Relaxed structures: amorphous Fe69Ni17P14

A learned potential made each cell by melting and quenching, and DFT then relaxed it at 0 K.

A cell of the glass, with its volume free (Fe69Ni17P14), relaxed in r2SCAN:
100
Lattice="10.5638 0 0 0 10.5638 0 0 0 10.5638" pbc="T T T"
Fe 6.845 2.047 0.023
Fe 9.561 6.252 0.259
Fe 6.534 6.049 0.391
Ni 0.741 1.952 0.539
Fe 1.269 9.98 0.465
Fe 7.988 4.077 0.61
Fe 1.642 7.476 0.667
Fe 6.622 10.164 0.758
Fe 2.908 3.119 0.863
Fe 3.649 9.404 1.026
Fe 7.752 8.049 1.093
Fe 5.421 3.766 1.21
P 5.483 8.03 1.211
Fe 4.755 1.335 1.328
P 3.707 5.31 1.26
Fe 10.013 8.596 1.303
Fe 9.076 2.005 1.387
Fe 10.058 4.229 2.043
P 8.281 5.939 2.093
Fe 0.143 0.368 2.319
Fe 2.575 0.727 2.307
Ni 8.439 10.191 2.349
Fe 6.906 1.509 2.51
Ni 1.972 4.943 2.514
Fe 10.553 6.716 2.568
Fe 3.609 7.352 2.559
Ni 1.49 8.798 2.709
Fe 6.187 6.562 2.913
Fe 1.007 2.605 2.988
Fe 6.014 9.323 3.05
Ni 3.429 2.812 3.151
Fe 7.872 3.736 3.172
P 5.648 3.27 3.425
Ni 4.242 5.135 3.534
Fe 8.527 8.096 3.462
Ni 3.648 9.63 3.713
Fe 9.052 1.565 3.796
Fe 4.998 1 4.001
P 0.379 5.029 4.023
Fe 8.687 5.736 4.336
Ni 10.113 9.865 4.303
Ni 7.527 10.449 4.536
Fe 2.15 6.318 4.637
P 1.955 8.669 4.801
P 0.537 1.219 4.867
Fe 6.335 4.98 4.931
Fe 4.269 7.513 4.92
Fe 10.49 7.542 4.956
Ni 6.775 7.657 4.961
Fe 9.992 3.315 5.066
Fe 2.134 3.806 5.087
Fe 2.896 1.232 5.243
Fe 6.9 2.174 5.255
Ni 4.532 3.209 5.267
Fe 5.512 9.771 5.542
Fe 8.618 8.995 5.972
Fe 3.838 5.391 6.138
Fe 10.501 5.499 6.241
Fe 8.15 3.943 6.334
Fe 3.222 9.576 6.334
Fe 9.241 1.342 6.547
P 5.822 6.462 6.523
Fe 0.752 9.93 6.725
Fe 5.027 1.398 6.809
Ni 1.127 2.113 6.809
Fe 8.191 6.332 6.79
Fe 1.802 7.452 6.836
Ni 7.152 0.216 7.011
Fe 3.361 3.141 7.262
Fe 5.745 4.117 7.259
P 10.01 7.776 7.273
Fe 6.788 8.386 7.402
Fe 1.945 5.03 7.566
Fe 10.127 3.612 7.744
Fe 4.067 7.355 7.765
P 4.885 9.634 7.799
Fe 2.924 0.817 7.918
Ni 7.181 2.395 8.036
Fe 9.176 9.861 8.137
Fe 10.521 6.055 8.709
Ni 6.133 6.222 8.657
Fe 8.328 4.906 8.847
Ni 0.726 0.521 8.911
P 2.17 6.843 9.033
Fe 1.737 2.945 9.103
Fe 2.823 9.17 9.086
P 7.483 0.355 9.194
Fe 3.847 4.892 9.216
Fe 8.315 7.68 9.247
Fe 9.324 1.949 9.298
Fe 0.343 8.49 9.303
Fe 4.527 2.569 9.371
Fe 5.14 0.34 9.547
P 6.262 4.107 9.561
Ni 5.731 8.474 9.627
P 10.164 3.932 10.196
Fe 2.895 0.953 10.316
Fe 3.945 7.027 10.418
Fe 1.596 5.059 10.486
Fe 9.307 10.434 10.539

A cell of the glass, with its volume free (Fe69Ni17P14), relaxed in r2SCAN:
100
Lattice="10.5429 0 0 0 10.5429 0 0 0 10.5429" pbc="T T T"
Fe 5.109 6.987 0.079
Fe 5.244 0.543 0.192
Fe 8.669 4.838 0.186
Fe 2.52 4.069 0.302
Ni 2.782 7.514 0.261
Ni 8.877 9.254 0.346
Fe 7.521 6.957 0.542
Fe 9.544 1.556 0.571
Fe 6.432 9.095 0.619
Fe 2.552 9.951 0.576
P 0.111 3.662 0.717
Fe 0.99 6.017 0.699
P 7.519 0.63 1.205
Fe 5.991 4.758 1.225
P 0.253 10.008 1.266
Fe 1.307 1.76 1.421
Fe 9.734 7.266 1.635
Fe 5.967 2.207 1.876
Fe 4.243 8.819 1.912
Fe 3.663 1.195 1.994
Fe 8.172 3.154 2.012
Fe 3.401 6.144 2.167
P 5.839 7.017 2.228
Fe 1.734 8.425 2.263
Ni 9.888 4.826 2.441
Fe 1.652 4.113 2.519
Fe 4.092 3.725 2.636
Fe 7.718 8.384 2.594
Ni 9.097 10.457 2.645
Ni 7.645 5.723 2.764
Fe 5.997 10.412 2.824
Fe 10.113 2.336 3.234
Fe 1.136 6.401 3.216
Fe 1.106 0.211 3.257
Fe 6.384 3.723 3.701
Fe 7.657 1.446 4.02
Fe 4.961 1.755 4.038
Fe 2.499 2.316 3.984
Fe 5.173 5.746 4.049
Ni 10.013 8.429 3.977
Fe 3.639 10.197 3.984
P 9.559 6.247 4.084
Fe 5.624 8.389 4.132
Ni 3.252 7.617 4.229
Fe 8.516 4.127 4.568
Fe 2.751 5.179 4.633
P 1.59 8.935 4.704
Fe 7.829 9.499 4.687
Fe 0.445 4.369 4.789
Fe 7.599 6.958 4.971
Fe 9.907 0.051 5.195
P 0.49 2.118 5.29
Fe 4.485 3.69 5.32
Fe 5.844 0.018 5.45
Fe 2.019 0.481 5.625
Fe 0.763 6.922 5.557
Fe 6.532 2.494 5.929
P 4.805 7.097 5.864
Fe 8.898 2.322 6.092
Fe 6.644 4.952 6.124
Fe 2.328 3.08 6.293
Fe 3.817 9.309 6.327
Fe 4.151 1.466 6.402
Fe 9.534 5.64 6.56
Fe 9.095 8.25 6.574
Ni 6.408 8.474 6.569
Fe 2.696 7.241 6.772
Fe 7.887 0.006 6.918
P 1.565 5.192 7.016
Fe 0.962 9.266 6.966
Fe 4.171 5.249 7.076
Ni 0.108 3.515 7.259
Fe 0.314 1.068 7.387
P 7.629 6.665 7.438
P 7.309 1.997 7.948
Fe 5.564 3.505 8.024
Fe 2.586 0.567 8.084
Fe 8.234 4.22 8.062
Fe 0.584 7.176 8.108
Fe 4.737 7.456 8.228
Ni 5.301 10.094 8.164
Fe 3.042 3.382 8.475
Fe 9.547 9.541 8.5
Ni 2.522 8.724 8.725
P 4.628 1.571 8.78
Ni 9.291 2.079 8.803
Fe 7.133 8.449 8.906
Ni 2.559 5.941 8.978
Fe 0.16 4.889 9.17
Fe 6.66 5.594 9.184
Fe 9.123 6.939 9.329
Ni 0.976 2.609 9.409
Fe 7.548 0.3 9.452
P 4.482 5.035 9.555
Fe 0.717 0.247 9.66
P 4.382 9.045 9.95
Ni 2.921 1.581 10.234
Fe 7.182 2.73 10.224
Ni 0.549 8.345 10.273
Ni 4.741 3.072 10.525

A cell of the glass, with its volume free (Fe69Ni17P14), relaxed in r2SCAN:
100
Lattice="10.5396 0 0 0 10.5396 0 0 0 10.5396" pbc="T T T"
Ni 9.602 8.869 0.034
P 9.701 0.535 0.247
Fe 1.327 10.398 0.203
P 6.063 5.892 0.488
P 2.383 5.748 0.837
Fe 1.471 7.952 0.794
Ni 6.861 3.987 1.147
Ni 9.387 4.337 1.144
Fe 4.139 7.234 1.104
Ni 8.211 1.806 1.195
Fe 4.579 2.297 1.284
Ni 0.311 2.099 1.498
Fe 8.163 6.808 1.452
Fe 3.259 9.606 1.548
P 6.242 0.705 1.637
Fe 6.148 8.946 1.879
Fe 2.256 3.651 2.017
Fe 8.402 9.874 2.048
Fe 2.497 1.247 2.104
Fe 4.54 4.68 2.06
Fe 0.501 5.709 2.144
Fe 0.449 10.195 2.49
Fe 9.993 7.839 2.669
P 8.354 3.388 2.793
Fe 6.033 6.445 2.785
Fe 2.942 6.191 2.958
P 1.894 8.122 2.99
Fe 4.655 0.457 3.33
Fe 4.378 8.44 3.347
Fe 6.775 1.898 3.448
Fe 8.75 5.581 3.471
Fe 9.287 1.38 3.609
Fe 10.517 3.753 3.599
Fe 7.586 7.972 3.61
Fe 4.229 2.866 3.806
Fe 6.365 4.199 3.775
Fe 2.505 10.016 4.054
Fe 1.707 2.099 4.253
P 2.43 4.378 4.303
P 9.084 9.605 4.311
Fe 6.779 10.24 4.316
Fe 0.842 6.137 4.461
Fe 4.474 5.477 4.679
Fe 0.639 8.588 4.744
P 5.639 7.54 4.889
Ni 9.232 7.32 5.231
Fe 2.909 7.63 5.182
Fe 0.261 0.3 5.269
P 3.456 1.04 5.301
Fe 7.997 3.295 5.318
Fe 7.19 5.951 5.435
P 10.219 2.409 5.454
Fe 5.715 1.71 5.702
Fe 4.662 9.496 5.793
Fe 9.56 5.142 5.914
Fe 1.056 4.022 6.092
Fe 8.308 0.748 6.153
Fe 3.496 3.182 6.209
Fe 7.161 8.708 6.165
Fe 5.722 4.25 6.422
Fe 2.724 5.58 6.531
Fe 1.893 9.682 6.579
Fe 9.803 9.053 6.677
Ni 4.966 6.752 6.781
Fe 0.84 7.01 6.825
Fe 1.588 1.776 7.084
Fe 3.927 0.559 7.398
Ni 9.592 2.724 7.437
Fe 7.11 2.691 7.647
Ni 8.125 4.752 7.618
Fe 3.173 8.026 7.576
Fe 7.108 6.813 7.777
Fe 6.295 0.49 7.856
P 4.194 4.976 8.111
Fe 10.502 0.169 8.193
Fe 5.588 8.858 8.186
Ni 2.252 3.765 8.346
Fe 0.026 4.85 8.335
Fe 9.423 7.191 8.312
Ni 8.149 9.348 8.291
Fe 4.646 2.601 8.352
P 2.288 0.044 8.769
Ni 0.889 8.5 8.82
Fe 8.427 1.09 8.922
Fe 2.145 6.258 9.098
Ni 6.131 4.513 9.161
Ni 4.904 6.757 9.314
Fe 0.341 2.203 9.425
Ni 8.645 3.308 9.641
Ni 3.142 8.773 9.746
Ni 4.474 0.419 9.797
Fe 8.217 5.556 9.854
Fe 6.338 2.147 10.046
Fe 7.326 7.851 10.004
Fe 2.64 2.102 10.276
Fe 3.828 4.289 10.333
Fe 7.082 10.244 10.335
P 5.163 8.906 10.414
Fe 0.998 4.182 10.5
Fe 10.324 6.516 10.473

A cell of the glass, with its volume free (Fe69Ni17P14), relaxed in r2SCAN:
100
Lattice="10.5442 0 0 0 10.5442 0 0 0 10.5442" pbc="T T T"
Fe 5.702 0.41 0.092
Fe 10.395 4.835 0.128
Fe 8.015 10.01 0.056
Ni 1.567 0.131 0.221
Fe 4.879 8.353 0.432
Fe 3.222 1.939 0.514
Ni 7.797 3.649 0.486
Fe 5.684 2.745 0.59
Fe 2.224 8.379 0.605
Fe 9.528 7.136 0.847
Fe 7.164 7.742 0.802
Ni 2.2 4.208 1.18
Fe 6.083 5.236 1.2
P 3.844 10.246 1.221
Fe 3.858 6.366 1.327
Fe 10.128 0.572 1.455
Ni 1.163 6.461 1.505
Fe 7.492 1.362 1.609
Ni 9.612 3.021 1.796
P 4.249 3.883 2.068
Fe 10.525 8.854 2.121
Fe 8.338 5.385 2.212
Fe 6.122 9.765 2.232
Fe 1.349 2.054 2.414
Fe 4.743 1.498 2.509
Fe 2.111 10.392 2.605
Ni 3.899 8.543 2.704
Ni 6.805 3.419 2.807
Fe 5.867 7.184 2.845
Fe 0.612 4.378 2.869
P 8.461 7.689 2.869
Fe 8.505 10.046 3.006
Fe 2.701 5.95 3.336
P 9.181 1.686 3.475
Fe 1.66 8.144 3.56
Fe 2.754 3.581 3.831
Fe 5.095 5.093 3.766
Fe 10.379 6.411 3.771
Fe 6.838 1.147 3.998
Ni 9.115 3.974 4.035
Fe 0.308 10.542 4.242
Fe 6.894 8.715 4.339
Fe 2.761 1.385 4.505
Fe 4.862 10.428 4.479
Fe 4.868 2.696 4.748
Fe 8.176 6.267 4.769
Ni 9.54 8.465 4.766
P 2.723 9.747 4.824
Fe 0.536 2.383 4.921
Fe 4.056 7.786 5.008
Fe 6.92 4.083 5.121
P 6.008 6.542 5.317
P 1.773 6.642 5.264
Fe 0.977 4.614 5.411
Fe 8.213 10.283 5.636
Fe 8.642 2.184 5.737
Ni 3.551 5.285 5.711
Fe 1.207 8.627 6.024
Fe 6.43 1.438 6.435
Fe 9.286 4.441 6.398
Fe 5.886 9.518 6.427
Fe 2.701 3.076 6.505
Fe 10.175 6.71 6.467
Fe 1.656 0.444 6.584
P 10.009 0.734 6.647
Ni 7.801 8.002 6.606
Fe 4.049 1.059 6.717
Ni 5.196 3.674 6.859
Fe 3.54 9.207 7.114
Fe 5.027 7.084 7.271
P 7.354 3.304 7.372
Fe 7.128 5.766 7.386
Fe 2.313 6.938 7.424
Fe 9.932 9.122 7.385
Fe 0.411 2.712 7.462
Fe 0.953 4.977 8.059
Fe 3.854 5.078 8.115
Fe 7.959 10.269 8.096
P 5.615 0.34 8.312
P 9.354 5.762 8.337
Ni 1.562 9.323 8.62
Fe 2.2 1.345 8.7
Fe 4.481 2.351 8.833
Ni 6.059 8.78 8.833
Fe 10.304 0.713 8.927
Fe 9.103 3.593 8.876
Fe 8.307 7.864 9.021
Ni 6.268 4.14 9.144
P 3.629 7.819 9.084
Fe 0.293 7.177 9.232
Fe 7.194 1.775 9.257
P 2.327 3.601 9.333
Fe 3.706 10.165 9.434
Fe 5.61 6.422 9.6
Fe 2.314 6.007 9.923
Fe 7.961 5.746 10.089
Fe 10.233 9.234 10.197
Ni 0.709 2.543 10.437
Ni 4.18 4.409 10.351
P 9.086 1.903 10.452
